Relaxed structures from a DFT study of these cases:
- the reaction Ru(tmm)(CO)3 → Ru(tmm)(CO)2* + CO (Ru(tmm)(CO)3 = tricarbonyl(trimethylenemethane)ruthenium) on amorphous TiO2 with 4.1 OH per nm²
- the reaction O-H* + Ru(tmm)(CO)3 → O-Ru(CO)3(tmm·H)* (Ru(tmm)(CO)3 = tricarbonyl(trimethylenemethane)ruthenium) on amorphous TiO2 with 4.1 OH per nm²
- tricarbonyl(trimethylenemethane)ruthenium adsorbed on amorphous TiO2 with 4.1 OH per nm²

They can include metastable forms and reference structures, such as a clean host or a free molecule. Learned potentials proposed many of the starting structures, and made any amorphous part.

A slab (C7H12O78RuTi36), relaxed in r2SCAN+rVV10 with the first 47 atoms held:
134
Lattice="13 0 0 -6.5 11.2583 0 0 0 32.5" pbc="T T F"
O 7.145 3.862 6
O -3.152 5.491 6.403
O 4.19 3.112 6.476
O 3.922 0.177 6.751
Ti 8.773 4.061 6.781
O -2.293 8.465 6.923
O 9.6 2.466 7.042
Ti 5.65 3.967 7.07
Ti -2.344 6.75 7.476
Ti 3.905 1.723 7.724
O 5.365 5.664 7.66
Ti -2.189 10.043 7.885
O -0.652 6.258 7.987
Ti 9.406 1.253 8.396
O 8.118 4.448 8.43
O 4.618 8.38 8.356
O 4.009 11.092 8.418
O 5.609 2.754 8.466
O 7.615 0.843 8.588
O 2.293 1.978 8.579
O -0.467 9.516 8.633
O -3.709 9.711 8.83
Ti 5.281 6.845 9.042
O 4.681 0.531 9.054
O -3.212 6.684 9.059
O 7.301 7.459 9.077
O 1.489 4.777 9.332
O 6.505 10.214 9.358
Ti 4.756 9.804 9.48
Ti 6.247 1.338 9.596
Ti 8.244 5.801 9.605
Ti 0.102 5.889 9.558
Ti -5.104 9.102 9.731
O 9.808 2.031 9.946
O 3.756 6.204 9.909
Ti 1.299 1.832 10.098
Ti 0.307 9.35 10.187
O 2.165 9.78 10.227
O -0.526 1.768 10.281
O 6.402 5.481 10.282
O 0.693 7.411 10.531
Ti 2.87 4.807 10.566
O -1.097 5.112 10.661
O 4.293 3.589 10.766
O 5.373 8.192 10.752
O -0.17 11.157 10.923
O 1.778 0.325 10.963
O 6.78 2.57 11.071
Ti 10.99 1.424 11.196
O 8.9 5.038 11.154
O 1.802 3.092 11.329
O -1.382 8.981 11.273
O 4.386 10.724 11.273
Ti 5.807 4.259 11.447
O -4.39 8.76 11.435
Ti -2.455 4.947 11.835
Ti 2.663 10.135 11.957
O 10.701 3.052 12.147
O 1.961 5.513 12.109
O 8.762 0.722 12.161
Ti 1.517 7.302 12.296
Ti -2.833 8.575 12.33
O 4.688 5.59 12.369
Ti 5.084 7.504 12.365
O 3.127 8.133 12.361
O 0.934 9.356 12.434
O -2.441 6.762 12.527
Ti -0.754 10.428 12.618
Ti 2.148 0.089 12.732
Ti 7.449 1.85 12.684
O -2.696 10.616 12.723
O 6.807 6.99 12.986
O 11.911 1.184 13.083
Ti 1.865 3.426 13.199
O 6.338 3.886 13.314
O 6.25 0.748 13.468
O 2.151 1.67 13.541
O 5.467 8.986 13.462
O -5.584 10.357 13.647
O -2.227 4.741 13.786
Ti -1.458 2.995 13.883
O 0.514 6.912 13.865
Ti 5.411 10.808 13.927
O 0.257 3.681 13.952
H 0.255 5.983 13.978
Ti 7.329 8.366 14.012
O -1.174 9.155 13.957
O 3.485 10.498 14.023
O 8.374 2.591 14.139
O -3.769 8.181 14.061
O 3.249 4.027 14.234
Ti 4.779 4.958 14.198
Ti -2.93 6.428 14.427
O 4.388 6.694 14.671
H 7.072 0.359 15.018
O 8.525 5.603 15.013
Ti 7.489 4.15 15.065
Ti -0.397 8.273 15.307
O 10.774 2.411 15.38
O 1.389 8.845 15.434
H 4.176 1.697 15.491
O -1.617 6.828 15.525
O 7.842 0.327 15.613
Ti 2.699 10.031 15.638
O 5.871 4.654 15.678
O 6.76 8.093 15.691
O 5.805 11.171 15.658
Ti 9.053 1.859 15.806
H -1.995 11.172 15.865
C 3.918 0.805 16.05
H 6.59 10.775 16.063
Ti 5.042 7.572 16.15
H 2.149 2.772 16.365
O 3.994 9.005 16.412
C 2.565 0.649 16.492
O 8.164 3.189 16.547
O 9.825 0.33 16.819
O -0.931 9.162 16.79
H 10.797 0.3 16.86
C 1.914 1.857 16.894
H -3.6 9.862 17.153
H 0.928 1.801 17.341
C -4.164 10.77 17.332
H -0.408 9.516 17.514
O 4.982 6.621 17.66
H 5.289 5.711 17.759
H -5.122 10.658 17.83
Ru 3.572 1.164 18.24
C 4.513 2.812 18.406
O 5.093 3.793 18.516
C 5.016 0.118 18.906
O -0.592 10.754 19.274
C 2.597 1.303 19.886
O 1.98 1.381 20.845

A slab (C7H12O78RuTi36), relaxed in r2SCAN+rVV10 with the first 47 atoms held:
134
Lattice="13 0 0 -6.5 11.2583 0 0 0 32.5" pbc="T T F"
O 7.145 3.862 6
O -3.152 5.491 6.403
O 4.19 3.112 6.476
O 3.922 0.177 6.751
Ti 8.773 4.061 6.781
O -2.293 8.465 6.923
O 9.6 2.466 7.042
Ti 5.65 3.967 7.07
Ti -2.344 6.75 7.476
Ti 3.905 1.723 7.724
O 5.365 5.664 7.66
Ti -2.189 10.043 7.885
O -0.652 6.258 7.987
Ti 9.406 1.253 8.396
O 8.118 4.448 8.43
O 4.618 8.38 8.356
O 4.009 11.092 8.418
O 5.609 2.754 8.466
O 7.615 0.843 8.588
O 2.293 1.978 8.579
O -0.467 9.516 8.633
O -3.709 9.711 8.83
Ti 5.281 6.845 9.042
O 4.681 0.531 9.054
O -3.212 6.684 9.059
O 7.301 7.459 9.077
O 1.489 4.777 9.332
O 6.505 10.214 9.358
Ti 4.756 9.804 9.48
Ti 6.247 1.338 9.596
Ti 8.244 5.801 9.605
Ti 0.102 5.889 9.558
Ti -5.104 9.102 9.731
O 9.808 2.031 9.946
O 3.756 6.204 9.909
Ti 1.299 1.832 10.098
Ti 0.307 9.35 10.187
O 2.165 9.78 10.227
O -0.526 1.768 10.281
O 6.402 5.481 10.282
O 0.693 7.411 10.531
Ti 2.87 4.807 10.566
O -1.097 5.112 10.661
O 4.293 3.589 10.766
O 5.373 8.192 10.752
O -0.17 11.157 10.923
O 1.778 0.325 10.963
O 6.781 2.57 11.072
Ti 10.988 1.427 11.199
O 8.905 5.039 11.154
O 1.805 3.083 11.337
O -1.391 8.986 11.262
O 4.386 10.727 11.276
Ti 5.808 4.258 11.445
O -4.387 8.765 11.434
Ti -2.452 4.954 11.84
Ti 2.661 10.131 11.96
O 1.96 5.514 12.103
O 8.766 0.725 12.159
O 10.705 3.059 12.151
Ti 1.506 7.294 12.3
Ti -2.826 8.58 12.332
O 4.692 5.591 12.363
Ti 5.069 7.504 12.361
O 3.122 8.131 12.359
O 0.928 9.358 12.429
O -2.447 6.766 12.532
Ti -0.754 10.434 12.616
Ti 2.142 0.083 12.729
Ti 7.457 1.852 12.684
O -2.698 10.626 12.726
O 6.795 6.988 13
O 11.909 1.186 13.092
Ti 1.866 3.404 13.203
O 6.347 3.895 13.314
O 6.255 0.748 13.465
O 5.453 8.987 13.453
O 2.139 1.648 13.582
O -5.59 10.344 13.627
O -2.219 4.751 13.797
O 0.49 6.9 13.85
Ti -1.457 3.004 13.889
O -1.189 9.13 13.923
Ti 5.397 10.801 13.914
O 0.261 3.675 13.961
H 0.282 5.963 14.005
Ti 7.321 8.366 14.011
O 3.467 10.485 14.018
O 8.384 2.602 14.132
O -3.783 8.182 14.067
O 3.279 4.002 14.18
Ti 4.79 4.958 14.191
Ti -2.925 6.441 14.437
O 4.375 6.688 14.667
H 7.076 0.357 15.002
O 8.533 5.617 15.024
Ti 7.497 4.16 15.062
H 3.935 1.792 15.285
Ti -0.401 8.305 15.309
O 10.781 2.404 15.385
O 1.385 8.856 15.393
O 7.849 0.336 15.594
O -1.636 6.874 15.555
Ti 2.69 10.036 15.638
O 5.886 4.676 15.679
O 6.722 8.14 15.701
O 5.766 11.105 15.661
Ti 9.055 1.863 15.804
H 1.663 1.137 16.058
H 6.272 10.413 16.115
C 4.318 1.457 16.241
Ti 5.019 7.56 16.155
H 5.396 1.406 16.35
O 3.971 8.986 16.428
O 8.161 3.193 16.541
O 1.971 4.859 16.738
O 9.81 0.338 16.829
O -0.893 9.256 16.763
H 10.781 0.319 16.875
C 3.521 0.586 17.046
C 2.11 0.819 16.992
H -1.784 9.384 17.104
C 2.494 3.947 17.191
H 1.468 0.273 17.674
H 5.498 5.768 17.743
O 5.011 6.598 17.668
Ru 3.314 2.42 18.008
C 4.044 0.328 18.354
H 5.117 0.246 18.478
C 4.869 3.341 18.614
O 5.826 3.886 18.931
H -3.064 11.035 19.062
C 2.293 2.545 19.621
O 1.686 2.574 20.589

A slab (C7H12O78RuTi36), relaxed in r2SCAN+rVV10 with the first 47 atoms held:
134
Lattice="13 0 0 -6.5 11.2583 0 0 0 32.5" pbc="T T F"
O 7.145 3.862 6
O -3.152 5.491 6.403
O 4.19 3.112 6.476
O 3.922 0.177 6.751
Ti 8.773 4.061 6.781
O -2.293 8.465 6.923
O 9.6 2.466 7.042
Ti 5.65 3.967 7.07
Ti -2.344 6.75 7.476
Ti 3.905 1.723 7.724
O 5.365 5.664 7.66
Ti -2.189 10.043 7.885
O -0.652 6.258 7.987
Ti 9.406 1.253 8.396
O 8.118 4.448 8.43
O 4.618 8.38 8.356
O 4.009 11.092 8.418
O 5.609 2.754 8.466
O 7.615 0.843 8.588
O 2.293 1.978 8.579
O -0.467 9.516 8.633
O -3.709 9.711 8.83
Ti 5.281 6.845 9.042
O 4.681 0.531 9.054
O -3.212 6.684 9.059
O 7.301 7.459 9.077
O 1.489 4.777 9.332
O 6.505 10.214 9.358
Ti 4.756 9.804 9.48
Ti 6.247 1.338 9.596
Ti 8.244 5.801 9.605
Ti 0.102 5.889 9.558
Ti -5.104 9.102 9.731
O 9.808 2.031 9.946
O 3.756 6.204 9.909
Ti 1.299 1.832 10.098
Ti 0.307 9.35 10.187
O 2.165 9.78 10.227
O -0.526 1.768 10.281
O 6.402 5.481 10.282
O 0.693 7.411 10.531
Ti 2.87 4.807 10.566
O -1.097 5.112 10.661
O 4.293 3.589 10.766
O 5.373 8.192 10.752
O -0.17 11.157 10.923
O 1.778 0.325 10.963
O 6.78 2.571 11.08
Ti 10.988 1.427 11.196
O 8.899 5.035 11.154
O 1.806 3.087 11.335
O -1.383 8.982 11.283
O 4.388 10.728 11.271
Ti 5.807 4.258 11.446
O -4.398 8.753 11.43
Ti -2.457 4.955 11.835
Ti 2.667 10.13 11.954
O 10.701 3.057 12.145
O 1.965 5.515 12.103
O 8.773 0.721 12.162
Ti 1.51 7.301 12.289
Ti -2.843 8.58 12.326
O 4.685 5.595 12.363
Ti 5.071 7.511 12.364
O 3.129 8.137 12.361
O 0.937 9.344 12.418
O -2.458 6.767 12.523
Ti -0.742 10.398 12.65
Ti 2.159 0.101 12.734
Ti 7.455 1.836 12.686
O -2.698 10.601 12.743
O 6.793 6.997 13.004
O 11.933 1.194 13.086
Ti 1.87 3.42 13.2
O 6.32 3.9 13.323
O 5.465 9.01 13.441
O 6.262 0.734 13.473
O 2.17 1.67 13.579
O -5.574 10.361 13.629
O -2.232 4.75 13.791
O 0.456 6.883 13.809
Ti -1.456 3.013 13.875
O 0.261 3.7 13.94
H 0.263 5.94 13.945
Ti 5.422 10.821 13.921
Ti 7.317 8.381 14.01
O -1.136 9.145 13.991
O 3.497 10.516 14.023
O 8.371 2.606 14.136
O -3.788 8.196 14.056
O 3.233 4.059 14.237
Ti 4.773 4.968 14.191
Ti -2.956 6.44 14.421
O 4.383 6.714 14.653
H 7.081 0.377 15.034
O 8.492 5.623 15.006
Ti 7.473 4.16 15.056
Ti -0.333 8.225 15.335
O 1.402 8.927 15.292
O 10.791 2.408 15.367
O 7.863 0.364 15.615
O -1.699 6.872 15.551
Ti 2.704 10.075 15.629
O 5.852 4.663 15.688
O 6.713 8.171 15.702
O 5.793 11.108 15.68
Ti 9.061 1.891 15.818
H 2.014 2.882 16.057
Ti 5.006 7.583 16.145
H 6.252 10.374 16.119
O 8.157 3.224 16.54
O 3.953 8.994 16.451
O 0.872 6.479 16.604
H 0.75 1.698 16.68
O 9.832 0.37 16.834
H 10.803 0.355 16.865
C 1.49 2.458 16.902
O -0.803 9.083 16.862
C 0.827 5.533 17.265
H -1.633 8.903 17.312
H 5.414 5.671 17.49
H 3.527 4.022 17.559
O 4.994 6.536 17.612
C 2.165 2.446 18.161
O 10.814 3.346 18.25
C -1.077 3.625 18.278
C 3.002 3.582 18.398
Ru 0.8 4.007 18.378
H 0.634 1.253 19.127
C 1.375 2.029 19.276
H 3.461 3.708 19.37
C 0.748 4.974 20.034
H 1.79 2.107 20.273
O 0.747 5.53 21.032

A slab (C7H12O78RuTi36), relaxed in r2SCAN+rVV10 with the first 47 atoms held:
134
Lattice="13 0 0 -6.5 11.2583 0 0 0 32.5" pbc="T T F"
O 7.145 3.862 6
O -3.152 5.491 6.403
O 4.19 3.112 6.476
O 3.922 0.177 6.751
Ti 8.773 4.061 6.781
O -2.293 8.465 6.923
O 9.6 2.466 7.042
Ti 5.65 3.967 7.07
Ti -2.344 6.75 7.476
Ti 3.905 1.723 7.724
O 5.365 5.664 7.66
Ti -2.189 10.043 7.885
O -0.652 6.258 7.987
Ti 9.406 1.253 8.396
O 8.118 4.448 8.43
O 4.618 8.38 8.356
O 4.009 11.092 8.418
O 5.609 2.754 8.466
O 7.615 0.843 8.588
O 2.293 1.978 8.579
O -0.467 9.516 8.633
O -3.709 9.711 8.83
Ti 5.281 6.845 9.042
O 4.681 0.531 9.054
O -3.212 6.684 9.059
O 7.301 7.459 9.077
O 1.489 4.777 9.332
O 6.505 10.214 9.358
Ti 4.756 9.804 9.48
Ti 6.247 1.338 9.596
Ti 8.244 5.801 9.605
Ti 0.102 5.889 9.558
Ti -5.104 9.102 9.731
O 9.808 2.031 9.946
O 3.756 6.204 9.909
Ti 1.299 1.832 10.098
Ti 0.307 9.35 10.187
O 2.165 9.78 10.227
O -0.526 1.768 10.281
O 6.402 5.481 10.282
O 0.693 7.411 10.531
Ti 2.87 4.807 10.566
O -1.097 5.112 10.661
O 4.293 3.589 10.766
O 5.373 8.192 10.752
O -0.17 11.157 10.923
O 1.778 0.325 10.963
O 6.785 2.574 11.068
Ti 10.989 1.425 11.198
O 8.904 5.044 11.157
O 1.811 3.083 11.339
O -1.383 8.985 11.289
O 4.386 10.727 11.272
Ti 5.808 4.256 11.443
O -4.398 8.738 11.429
Ti -2.452 4.952 11.84
Ti 2.662 10.136 11.959
O 1.961 5.518 12.102
O 8.773 0.724 12.163
O 10.701 3.054 12.151
Ti 1.512 7.301 12.295
Ti -2.849 8.577 12.329
O 4.68 5.595 12.353
Ti 5.071 7.508 12.362
O 3.125 8.133 12.353
O 0.933 9.353 12.431
O -2.433 6.768 12.533
Ti -0.754 10.42 12.627
Ti 2.146 0.102 12.74
Ti 7.456 1.851 12.679
O -2.709 10.606 12.734
O 6.792 6.984 13.004
O 11.919 1.186 13.096
Ti 1.866 3.418 13.207
O 6.322 3.896 13.315
O 6.251 0.754 13.45
O 5.471 8.998 13.442
O 2.152 1.667 13.592
O -5.574 10.349 13.633
O -2.236 4.744 13.792
Ti -1.461 3.001 13.885
O 0.246 3.711 13.905
O 0.499 6.897 13.858
Ti 5.415 10.805 13.926
H 0.25 5.963 13.964
Ti 7.32 8.362 14.016
O -1.147 9.198 14.005
O 3.483 10.482 14.021
O 8.366 2.612 14.131
O -3.775 8.185 14.058
O 3.246 4.044 14.235
Ti 4.772 4.978 14.177
Ti -2.926 6.436 14.43
O 4.355 6.718 14.635
H 7.077 0.373 14.996
O 8.527 5.619 15.015
Ti 7.482 4.172 15.055
H 4.121 1.978 15.344
Ti -0.357 8.264 15.316
O 10.76 2.403 15.373
O 1.408 8.861 15.401
O -1.624 6.847 15.536
O 7.856 0.337 15.58
Ti 2.71 10.046 15.642
O 5.878 4.733 15.663
O 6.708 8.118 15.693
O 5.777 11.084 15.677
H 4.877 0.346 15.757
Ti 9.037 1.875 15.806
C 4.494 1.3 16.101
Ti 5.002 7.546 16.144
H 6.233 10.369 16.147
O 3.983 8.989 16.441
O 8.143 3.211 16.537
O 0.675 2.423 16.581
O 9.806 0.352 16.834
H 10.775 0.348 16.892
O -0.849 9.049 16.883
C 1.556 1.854 17.041
H 3.881 3.685 17.136
C 4.972 1.818 17.347
H -1.685 8.788 17.285
O -3.922 9.352 17.295
C -3.769 10.47 17.515
H 5.348 5.645 17.556
O 4.948 6.524 17.624
Ru 3.1 1.051 17.836
C 4.263 2.959 17.842
H -0.791 11.145 18.001
C 5.287 0.829 18.328
H 4.496 3.329 18.834
H 5.533 1.155 19.331
C 2.472 1.117 19.645
O 2.135 1.169 20.736

A slab (C7H12O78RuTi36), relaxed in r2SCAN+rVV10 with the first 47 atoms held:
134
Lattice="13 0 0 -6.5 11.2583 0 0 0 32.5" pbc="T T F"
O 7.145 3.862 6
O -3.152 5.491 6.403
O 4.19 3.112 6.476
O 3.922 0.177 6.751
Ti 8.773 4.061 6.781
O -2.293 8.465 6.923
O 9.6 2.466 7.042
Ti 5.65 3.967 7.07
Ti -2.344 6.75 7.476
Ti 3.905 1.723 7.724
O 5.365 5.664 7.66
Ti -2.189 10.043 7.885
O -0.652 6.258 7.987
Ti 9.406 1.253 8.396
O 8.118 4.448 8.43
O 4.618 8.38 8.356
O 4.009 11.092 8.418
O 5.609 2.754 8.466
O 7.615 0.843 8.588
O 2.293 1.978 8.579
O -0.467 9.516 8.633
O -3.709 9.711 8.83
Ti 5.281 6.845 9.042
O 4.681 0.531 9.054
O -3.212 6.684 9.059
O 7.301 7.459 9.077
O 1.489 4.777 9.332
O 6.505 10.214 9.358
Ti 4.756 9.804 9.48
Ti 6.247 1.338 9.596
Ti 8.244 5.801 9.605
Ti 0.102 5.889 9.558
Ti -5.104 9.102 9.731
O 9.808 2.031 9.946
O 3.756 6.204 9.909
Ti 1.299 1.832 10.098
Ti 0.307 9.35 10.187
O 2.165 9.78 10.227
O -0.526 1.768 10.281
O 6.402 5.481 10.282
O 0.693 7.411 10.531
Ti 2.87 4.807 10.566
O -1.097 5.112 10.661
O 4.293 3.589 10.766
O 5.373 8.192 10.752
O -0.17 11.157 10.923
O 1.778 0.325 10.963
O 6.781 2.569 11.072
Ti 10.988 1.427 11.199
O 8.905 5.039 11.154
O 1.805 3.083 11.337
O -1.391 8.987 11.261
O 4.386 10.727 11.276
Ti 5.809 4.258 11.444
O -4.387 8.766 11.435
Ti -2.452 4.954 11.84
Ti 2.66 10.131 11.96
O 1.96 5.514 12.103
O 8.766 0.725 12.159
O 10.705 3.059 12.151
Ti 1.506 7.294 12.3
Ti -2.826 8.58 12.332
O 4.692 5.591 12.363
Ti 5.069 7.504 12.361
O 3.122 8.131 12.36
O 0.928 9.359 12.429
O -2.447 6.766 12.531
Ti -0.754 10.434 12.615
Ti 2.141 0.083 12.73
Ti 7.457 1.853 12.684
O -2.698 10.627 12.727
O 6.796 6.989 13
O 11.909 1.185 13.092
Ti 1.865 3.403 13.202
O 6.348 3.894 13.314
O 6.255 0.748 13.465
O 5.453 8.987 13.454
O 2.138 1.648 13.582
O -5.591 10.344 13.628
O -2.219 4.751 13.797
O 0.49 6.9 13.85
Ti -1.457 3.004 13.889
O -1.189 9.128 13.92
Ti 5.396 10.801 13.914
O 0.261 3.676 13.961
H 0.283 5.964 14.005
Ti 7.321 8.366 14.012
O 3.466 10.486 14.018
O 8.385 2.602 14.133
O -3.783 8.183 14.067
O 3.279 4 14.179
Ti 4.79 4.957 14.191
Ti -2.924 6.441 14.437
O 4.375 6.687 14.668
H 7.077 0.358 15.001
O 8.533 5.617 15.024
Ti 7.497 4.16 15.061
H 3.926 1.791 15.282
Ti -0.402 8.306 15.308
O 10.782 2.404 15.385
O 1.383 8.858 15.395
O 7.849 0.337 15.594
O -1.636 6.875 15.556
Ti 2.689 10.036 15.639
O 5.886 4.676 15.679
O 6.721 8.139 15.701
O 5.766 11.105 15.662
Ti 9.056 1.863 15.804
H 1.649 1.161 16.061
H 6.276 10.416 16.115
C 4.308 1.453 16.237
Ti 5.019 7.56 16.155
H 5.385 1.39 16.345
O 3.97 8.986 16.429
O 8.162 3.194 16.542
O 1.987 4.877 16.734
O 9.811 0.338 16.829
O -0.898 9.259 16.76
H 10.781 0.318 16.873
C 3.503 0.592 17.046
C 2.094 0.842 16.995
H -1.791 9.377 17.101
C 2.506 3.963 17.186
H 1.448 0.306 17.681
H 5.504 5.77 17.745
O 5.012 6.598 17.669
Ru 3.318 2.431 18.003
C 4.026 0.332 18.353
H 5.098 0.241 18.475
C 4.882 3.343 18.602
O 5.845 3.881 18.912
H -3.086 11.048 19.065
C 2.306 2.572 19.621
O 1.704 2.61 20.591

A slab (C6H12O77RuTi36), relaxed in r2SCAN+rVV10 with the first 47 atoms held:
132
Lattice="13 0 0 -6.5 11.2583 0 0 0 32.5" pbc="T T F"
O 7.145 3.862 6
O -3.152 5.491 6.403
O 4.19 3.112 6.476
O 3.922 0.177 6.751
Ti 8.773 4.061 6.781
O -2.293 8.465 6.923
O 9.6 2.466 7.042
Ti 5.65 3.967 7.07
Ti -2.344 6.75 7.476
Ti 3.905 1.723 7.724
O 5.365 5.664 7.66
Ti -2.189 10.043 7.885
O -0.652 6.258 7.987
Ti 9.406 1.253 8.396
O 8.118 4.448 8.43
O 4.618 8.38 8.356
O 4.009 11.092 8.418
O 5.609 2.754 8.466
O 7.615 0.843 8.588
O 2.293 1.978 8.579
O -0.467 9.516 8.633
O -3.709 9.711 8.83
Ti 5.281 6.845 9.042
O 4.681 0.531 9.054
O -3.212 6.684 9.059
O 7.301 7.459 9.077
O 1.489 4.777 9.332
O 6.505 10.214 9.358
Ti 4.756 9.804 9.48
Ti 6.247 1.338 9.596
Ti 8.244 5.801 9.605
Ti 0.102 5.889 9.558
Ti -5.104 9.102 9.731
O 9.808 2.031 9.946
O 3.756 6.204 9.909
Ti 1.299 1.832 10.098
Ti 0.307 9.35 10.187
O 2.165 9.78 10.227
O -0.526 1.768 10.281
O 6.402 5.481 10.282
O 0.693 7.411 10.531
Ti 2.87 4.807 10.566
O -1.097 5.112 10.661
O 4.293 3.589 10.766
O 5.373 8.192 10.752
O -0.17 11.157 10.923
O 1.778 0.325 10.963
O 6.791 2.577 11.06
Ti 10.988 1.422 11.199
O 8.903 5.047 11.158
O 1.809 3.079 11.345
O -1.375 8.985 11.295
O 4.392 10.719 11.276
Ti 5.807 4.26 11.445
O -4.391 8.748 11.43
Ti -2.45 4.95 11.838
Ti 2.665 10.134 11.963
O 10.702 3.059 12.143
O 1.949 5.523 12.102
O 8.782 0.73 12.157
Ti 1.51 7.3 12.298
O 3.122 8.127 12.349
Ti -2.848 8.574 12.333
O 4.678 5.58 12.362
Ti 5.077 7.494 12.361
O 0.934 9.367 12.441
O -2.425 6.768 12.532
Ti -0.754 10.438 12.61
Ti 2.138 0.073 12.736
Ti 7.477 1.873 12.668
O -2.703 10.601 12.736
O 6.807 6.968 12.97
O 11.899 1.184 13.081
Ti 1.869 3.38 13.218
O 6.336 3.888 13.313
O 6.268 0.768 13.432
O 5.463 8.95 13.479
O 2.148 1.629 13.597
O -5.596 10.328 13.625
O -2.205 4.749 13.786
Ti -1.452 2.992 13.88
O 0.504 6.949 13.889
Ti 5.41 10.79 13.911
O 0.26 3.663 13.958
H 0.264 6.018 14.022
Ti 7.315 8.328 14.019
O -1.14 9.207 14.008
O 3.479 10.453 14.006
O 8.402 2.632 14.115
O -3.765 8.176 14.059
O 3.247 4.011 14.221
Ti 4.77 4.949 14.192
Ti -2.911 6.429 14.43
O 4.342 6.68 14.648
H 7.157 0.374 14.865
O 8.546 5.611 15.002
Ti 7.49 4.168 15.053
Ti -0.402 8.299 15.329
O 10.784 2.43 15.39
O 7.898 0.354 15.499
O 1.335 8.907 15.527
O -1.609 6.836 15.556
Ti 2.716 10.04 15.646
O 5.754 11.161 15.622
H 5.439 0.993 15.667
O 5.882 4.702 15.67
O 6.736 7.98 15.675
Ti 9.066 1.884 15.79
H 3.73 1.609 15.904
Ti 5.009 7.527 16.141
H 6.509 10.816 16.138
C 4.63 1.203 16.352
O 3.988 8.984 16.41
O 8.161 3.206 16.527
O 9.796 0.337 16.828
H 10.763 0.31 16.917
O -1.117 9.069 16.901
O -5.091 10.328 17.084
C -3.957 10.407 17.33
H -1.604 8.384 17.373
H 5.291 5.63 17.596
O 4.91 6.518 17.621
H 6.9 0.614 17.695
C 4.929 1.519 17.71
Ru -2.228 10.822 17.858
H 2.837 1.935 18.15
C 6.049 0.876 18.308
C 3.76 1.54 18.557
H 6.235 1.026 19.364
H 3.895 1.683 19.623
C -2.319 9.994 19.553
O -2.418 9.61 20.632

A slab (C6H12O77RuTi36), relaxed in r2SCAN+rVV10 with the first 47 atoms held:
132
Lattice="13 0 0 -6.5 11.2583 0 0 0 32.5" pbc="T T F"
O 7.145 3.862 6
O -3.152 5.491 6.403
O 4.19 3.112 6.476
O 3.922 0.177 6.751
Ti 8.773 4.061 6.781
O -2.293 8.465 6.923
O 9.6 2.466 7.042
Ti 5.65 3.967 7.07
Ti -2.344 6.75 7.476
Ti 3.905 1.723 7.724
O 5.365 5.664 7.66
Ti -2.189 10.043 7.885
O -0.652 6.258 7.987
Ti 9.406 1.253 8.396
O 8.118 4.448 8.43
O 4.618 8.38 8.356
O 4.009 11.092 8.418
O 5.609 2.754 8.466
O 7.615 0.843 8.588
O 2.293 1.978 8.579
O -0.467 9.516 8.633
O -3.709 9.711 8.83
Ti 5.281 6.845 9.042
O 4.681 0.531 9.054
O -3.212 6.684 9.059
O 7.301 7.459 9.077
O 1.489 4.777 9.332
O 6.505 10.214 9.358
Ti 4.756 9.804 9.48
Ti 6.247 1.338 9.596
Ti 8.244 5.801 9.605
Ti 0.102 5.889 9.558
Ti -5.104 9.102 9.731
O 9.808 2.031 9.946
O 3.756 6.204 9.909
Ti 1.299 1.832 10.098
Ti 0.307 9.35 10.187
O 2.165 9.78 10.227
O -0.526 1.768 10.281
O 6.402 5.481 10.282
O 0.693 7.411 10.531
Ti 2.87 4.807 10.566
O -1.097 5.112 10.661
O 4.293 3.589 10.766
O 5.373 8.192 10.752
O -0.17 11.157 10.923
O 1.778 0.325 10.963
O 6.778 2.566 11.069
Ti 10.99 1.428 11.201
O 8.903 5.045 11.156
O 1.808 3.081 11.34
O -1.38 8.981 11.272
O 4.393 10.721 11.288
Ti 5.809 4.257 11.446
O -4.379 8.752 11.423
Ti -2.453 4.95 11.838
Ti 2.659 10.136 11.957
O 10.687 3.061 12.15
O 1.959 5.519 12.1
O 8.76 0.724 12.151
Ti 1.515 7.296 12.29
Ti -2.833 8.575 12.33
O 4.691 5.575 12.377
Ti 5.078 7.49 12.36
O 3.12 8.128 12.352
O 0.93 9.357 12.436
O -2.437 6.764 12.536
Ti -0.754 10.428 12.614
Ti 2.14 0.074 12.727
Ti 7.447 1.848 12.684
O -2.697 10.607 12.732
O 6.812 6.987 12.957
O 11.903 1.199 13.071
Ti 1.868 3.383 13.215
O 6.35 3.87 13.312
O 6.259 0.736 13.473
O 5.421 8.93 13.508
O -5.643 10.324 13.54
O 2.129 1.631 13.583
O -2.205 4.756 13.792
Ti -1.455 2.998 13.882
O 0.508 6.897 13.868
Ti 5.399 10.791 13.877
O 0.259 3.679 13.951
H 0.267 5.962 13.981
Ti 7.311 8.349 14.004
O -1.174 9.138 13.953
O 3.466 10.494 14.013
O 8.377 2.566 14.147
O -3.778 8.178 14.057
O 3.254 4.005 14.215
Ti 4.782 4.931 14.207
Ti -2.937 6.433 14.428
O 4.38 6.653 14.69
O 8.515 5.594 14.948
H 7.088 0.361 15.027
Ti 7.497 4.132 15.059
Ti -0.39 8.239 15.272
O 10.781 2.423 15.384
O 1.363 8.868 15.431
O -1.626 6.857 15.556
Ti 2.707 10.029 15.634
O 5.789 11.135 15.594
O 7.834 0.323 15.655
O 5.883 4.62 15.687
O 6.765 8.036 15.68
Ti 9.071 1.857 15.814
H -6.294 11.064 15.922
Ti 5.045 7.565 16.144
O -4.501 10.971 16.154
O 3.967 8.98 16.417
O 8.197 3.197 16.548
O 9.847 0.318 16.81
H 10.818 0.282 16.85
O -0.866 9.17 16.848
C -3.749 10.366 16.809
H -0.27 9.887 17.091
H 5.448 5.698 17.6
O 5.014 6.561 17.63
O 8.931 6.778 17.751
C -3.514 7.785 17.799
Ru -2.698 9.471 18.038
H 4.12 0.909 18.979
H 5.748 0.063 19.054
C -1.834 11.243 19.115
H -4.423 10.961 19.648
C -3.823 10.069 19.785
H -0.608 8.996 19.931
C -2.396 10.224 19.943
C -1.689 8.992 20.011
H -4.315 9.256 20.305
H -2.13 8.16 20.543
